Relaxed structures from a DFT study of InMe2Cl adsorbed on hydroxylated α-Al2O3(0001), with 15.3 bridging OH per nm²

They can include metastable forms and reference structures, such as a clean host or a free molecule. Learned potentials proposed many of the starting structures, and made any amorphous part.

The free adsorbate (C2ClH6In), relaxed in r2SCAN+rVV10:
10
C2ClH6In
In -0.142 0.323 0.12
C -0.529 -1.184 1.586
H -1.602 -1.211 1.774
H -0.027 -0.9 2.511
H -0.186 -2.168 1.272
C 0.768 0.629 -1.791
H 0.025 1.065 -2.457
H 1.581 1.345 -1.672
H 1.153 -0.292 -2.221
Cl -1.042 2.392 0.877

A slab (Al49C2ClH27InO84), relaxed in r2SCAN+rVV10 with the first 35 atoms held:
164
Lattice="12.5758 0 0 -6.2879 10.891 0 0 0 28" pbc="T T F"
Al 0.001 0 5
Al 8.085 1.556 5
Al 3.594 3.112 5
Al -0.897 4.668 5
Al 7.187 6.224 5
Al 2.696 7.78 5
Al -1.796 9.335 5
O 11.002 0.59 5.137
O 1.299 1.069 5.137
O 3.871 1.453 5.137
O 6.511 2.146 5.137
O 9.383 2.625 5.137
O -0.621 3.009 5.137
O 2.019 3.702 5.137
O 4.892 4.181 5.137
O 7.464 4.565 5.137
O -2.472 5.258 5.137
O 0.401 5.737 5.137
O 2.972 6.121 5.137
O 5.612 6.814 5.137
O -4.091 7.293 5.137
O -1.519 7.677 5.137
O 1.121 8.369 5.137
O 3.994 8.848 5.137
O 6.565 9.233 5.137
O -3.37 9.925 5.137
O -0.498 10.404 5.137
O 2.074 10.789 5.137
Al 5.391 1.038 6.002
Al 0.899 2.594 6.002
Al 8.984 4.149 6.002
Al 4.492 5.705 6.002
Al 0.001 7.261 6.002
Al -4.49 8.817 6.002
Al 3.594 10.373 6.002
Al 2.695 0.519 6.281
Al 10.78 2.075 6.281
Al 6.289 3.631 6.281
Al 1.797 5.187 6.282
Al -2.694 6.741 6.281
Al 5.389 8.298 6.281
Al 0.9 9.854 6.28
O 4.275 0.065 7.282
O 6.788 0.56 7.279
O 9.597 0.933 7.277
O -0.213 1.621 7.281
O 2.298 2.112 7.28
O 5.106 2.49 7.279
O 7.868 3.178 7.281
O 10.382 3.671 7.278
O 0.614 4.044 7.277
O 3.378 4.734 7.279
O 5.89 5.227 7.28
O 8.699 5.601 7.278
O -1.114 6.289 7.28
O 1.4 6.782 7.279
O 4.208 7.156 7.28
O 6.969 7.844 7.28
O -3.094 8.339 7.279
O -0.283 8.714 7.277
O 2.479 9.401 7.279
O 4.992 9.892 7.277
O -4.775 10.266 7.28
Al 3.594 3.115 8.15
Al -1.794 9.332 8.147
Al 6.286 10.888 8.149
Al 8.088 1.556 8.153
Al -0.896 4.666 8.153
Al 7.187 6.222 8.151
Al 2.696 7.779 8.152
Al 5.392 1.042 8.61
Al 0.896 2.592 8.614
Al 8.981 4.151 8.613
Al 4.489 5.708 8.617
Al -0.001 7.26 8.611
Al -4.498 8.813 8.606
Al 3.59 10.374 8.611
O 8.36 0.123 9.461
O 11.188 0.484 9.453
O 1.114 0.949 9.474
O 3.872 1.675 9.462
O 6.694 2.035 9.469
O 9.196 2.521 9.466
O -0.621 3.232 9.464
O 2.205 3.595 9.457
O 4.705 4.076 9.469
O 7.46 4.788 9.465
O -2.289 5.148 9.466
O 0.213 5.631 9.466
O 2.971 6.343 9.471
O 5.792 6.705 9.477
O 8.293 7.185 9.462
O -1.521 7.904 9.456
O 1.304 8.258 9.463
O 3.803 8.741 9.461
O 6.561 9.451 9.468
O -3.192 9.816 9.477
O -0.686 10.303 9.47
Al 2.708 0.526 10.373
Al 10.781 2.073 10.388
Al 6.287 3.627 10.394
Al 1.795 5.182 10.393
Al -2.697 6.748 10.387
Al 5.371 8.3 10.402
Al 0.909 9.857 10.388
Al 12.542 0.015 10.717
Al 8.064 1.577 10.727
Al 3.569 3.13 10.721
Al -0.924 4.692 10.726
Al 7.171 6.237 10.719
Al 2.665 7.795 10.722
Al -1.793 9.356 10.715
O 2.407 1.987 11.536
H -4.676 9.415 11.48
O 6.936 0.445 11.608
O 9.608 1.102 11.562
O -0.41 1.534 11.617
H 0.335 2.16 11.618
O 5.103 2.65 11.572
O 7.66 3.098 11.628
O -2.046 3.554 11.606
O 0.615 4.211 11.571
O 3.16 4.64 11.635
O 6.044 5.111 11.62
O 8.709 5.774 11.57
O -1.33 6.216 11.623
O 1.539 6.665 11.608
O 4.193 7.343 11.608
O 6.8 7.791 11.565
O -2.942 8.245 11.581
O -0.263 8.877 11.559
O 2.273 9.323 11.62
O 5.123 9.789 11.578
H 3.033 9.931 11.638
O -4.759 10.382 11.64
O -2.236 10.867 11.647
H 4.788 0.612 11.7
H 8.414 3.71 11.653
H 3.911 5.256 11.684
H -0.575 6.828 11.656
H 7.316 0.165 12.444
H -1.677 3.281 12.449
H 6.434 4.811 12.445
H 1.918 6.396 12.448
H -2.609 7.986 12.444
H 9.788 1.312 12.478
H 2.55 1.828 12.472
H 5.258 2.899 12.483
H 0.781 4.461 12.48
H 8.904 6.001 12.479
H 4.277 7.69 12.5
H 6.613 7.843 12.512
H -0.069 9.076 12.474
H 5.368 9.647 12.506
In -4.137 10.389 13.795
H 0.837 1.891 13.939
H -1.705 9.117 14.077
H 2.524 2.214 14.43
H -3.023 7.965 14.444
Cl 6.327 9.082 14.394
C 1.697 1.502 14.484
C -2.675 8.993 14.556
H 1.425 1.395 15.535
H -2.556 9.18 15.625

A slab (Al49C2ClH27InO84), relaxed in r2SCAN+rVV10 with the first 35 atoms held:
164
Lattice="12.5758 0 0 -6.2879 10.891 0 0 0 28" pbc="T T F"
Al 0.001 0 5
Al 8.085 1.556 5
Al 3.594 3.112 5
Al -0.897 4.668 5
Al 7.187 6.224 5
Al 2.696 7.78 5
Al -1.796 9.335 5
O 11.002 0.59 5.137
O 1.299 1.069 5.137
O 3.871 1.453 5.137
O 6.511 2.146 5.137
O 9.383 2.625 5.137
O -0.621 3.009 5.137
O 2.019 3.702 5.137
O 4.892 4.181 5.137
O 7.464 4.565 5.137
O -2.472 5.258 5.137
O 0.401 5.737 5.137
O 2.972 6.121 5.137
O 5.612 6.814 5.137
O -4.091 7.293 5.137
O -1.519 7.677 5.137
O 1.121 8.369 5.137
O 3.994 8.848 5.137
O 6.565 9.233 5.137
O -3.37 9.925 5.137
O -0.498 10.404 5.137
O 2.074 10.789 5.137
Al 5.391 1.038 6.002
Al 0.899 2.594 6.002
Al 8.984 4.149 6.002
Al 4.492 5.705 6.002
Al 0.001 7.261 6.002
Al -4.49 8.817 6.002
Al 3.594 10.373 6.002
Al 2.696 0.519 6.28
Al 10.779 2.074 6.282
Al 6.289 3.63 6.281
Al 1.799 5.187 6.28
Al -2.695 6.743 6.281
Al 5.39 8.299 6.28
Al 0.899 9.855 6.282
O 4.277 0.066 7.278
O 6.79 0.558 7.279
O 9.597 0.934 7.279
O -0.216 1.623 7.28
O 2.298 2.115 7.277
O 5.108 2.488 7.279
O 7.87 3.177 7.281
O 10.382 3.675 7.284
O 0.616 4.048 7.281
O 3.378 4.731 7.279
O 5.891 5.226 7.275
O 8.703 5.599 7.282
O -1.114 6.288 7.285
O 1.397 6.78 7.281
O 4.207 7.156 7.276
O 6.969 7.846 7.275
O -3.091 8.338 7.277
O -0.287 8.709 7.284
O 2.477 9.4 7.28
O 4.991 9.895 7.277
O -4.776 10.269 7.276
Al -0.895 4.667 8.146
Al 7.185 6.223 8.148
Al 0 -0.001 8.151
Al 8.086 1.556 8.154
Al 3.598 3.108 8.151
Al 2.697 7.777 8.15
Al -1.8 9.337 8.154
Al 5.39 1.035 8.614
Al 0.901 2.591 8.61
Al 8.981 4.153 8.618
Al 4.491 5.702 8.609
Al -0.005 7.265 8.611
Al -4.496 8.821 8.608
Al 3.59 10.373 8.612
O 8.286 7.185 9.446
O 8.362 0.121 9.465
O 11.185 0.479 9.465
O 1.113 0.964 9.466
O 3.871 1.673 9.464
O 6.697 2.031 9.469
O 9.199 2.522 9.467
O -0.624 3.234 9.456
O 2.21 3.588 9.461
O 4.708 4.073 9.466
O 7.461 4.786 9.462
O -2.281 5.16 9.495
O 0.211 5.636 9.484
O 2.973 6.342 9.459
O 5.792 6.698 9.46
O -1.526 7.881 9.482
O 1.306 8.253 9.468
O 3.807 8.742 9.463
O 6.561 9.458 9.459
O -3.182 9.818 9.454
O -0.684 10.292 9.465
Al 2.697 0.512 10.386
Al 10.779 2.072 10.389
Al 6.292 3.627 10.394
Al 1.816 5.184 10.379
Al -2.738 6.752 10.389
Al 5.39 8.294 10.384
Al 0.903 9.852 10.391
Al 12.552 0.016 10.722
Al 8.064 1.575 10.73
Al 3.578 3.124 10.722
Al -0.9 4.667 10.71
Al 7.158 6.238 10.718
Al 2.679 7.8 10.722
Al -1.815 9.352 10.73
O 0.645 4.202 11.542
O 6.935 0.439 11.606
O 9.608 1.109 11.57
O -0.423 1.542 11.621
O 2.447 1.998 11.612
H 0.34 2.144 11.632
O 5.116 2.65 11.569
O 7.662 3.097 11.628
O -2.036 3.571 11.602
O 3.177 4.648 11.627
O 6.037 5.11 11.609
O 8.706 5.787 11.574
O 1.56 6.659 11.609
H -0.524 6.878 11.561
O 4.216 7.319 11.563
O 6.757 7.766 11.608
O -2.954 8.223 11.552
H 7.5 8.391 11.627
O -0.269 8.864 11.551
O 2.274 9.317 11.626
O 5.136 9.778 11.604
O -4.769 10.433 11.565
O -2.221 10.872 11.628
H 4.822 0.593 11.657
H 8.408 3.72 11.664
H 3.936 5.255 11.654
O -1.238 6.218 11.708
H 3.028 9.929 11.657
H 2.841 1.705 12.437
H -1.687 3.284 12.449
H 1.968 6.356 12.425
H 5.513 9.499 12.442
H 7.294 0.158 12.452
H 9.781 1.336 12.483
H 5.289 2.899 12.477
H 0.904 4.264 12.46
H 6.417 4.856 12.454
H 8.764 6.093 12.492
H 4.399 7.554 12.472
H -2.977 8.079 12.505
H -0.107 9.062 12.474
H -4.604 10.667 12.478
H 0.999 7.953 13.844
In -1.101 6.141 13.963
H -0.439 3.412 14.079
H 10.416 3.695 14.456
Cl -3.381 6.979 14.454
C 0.159 7.805 14.522
H -0.464 8.703 14.545
C -1.144 4.071 14.59
H 0.543 7.644 15.53
H -0.914 4.039 15.656
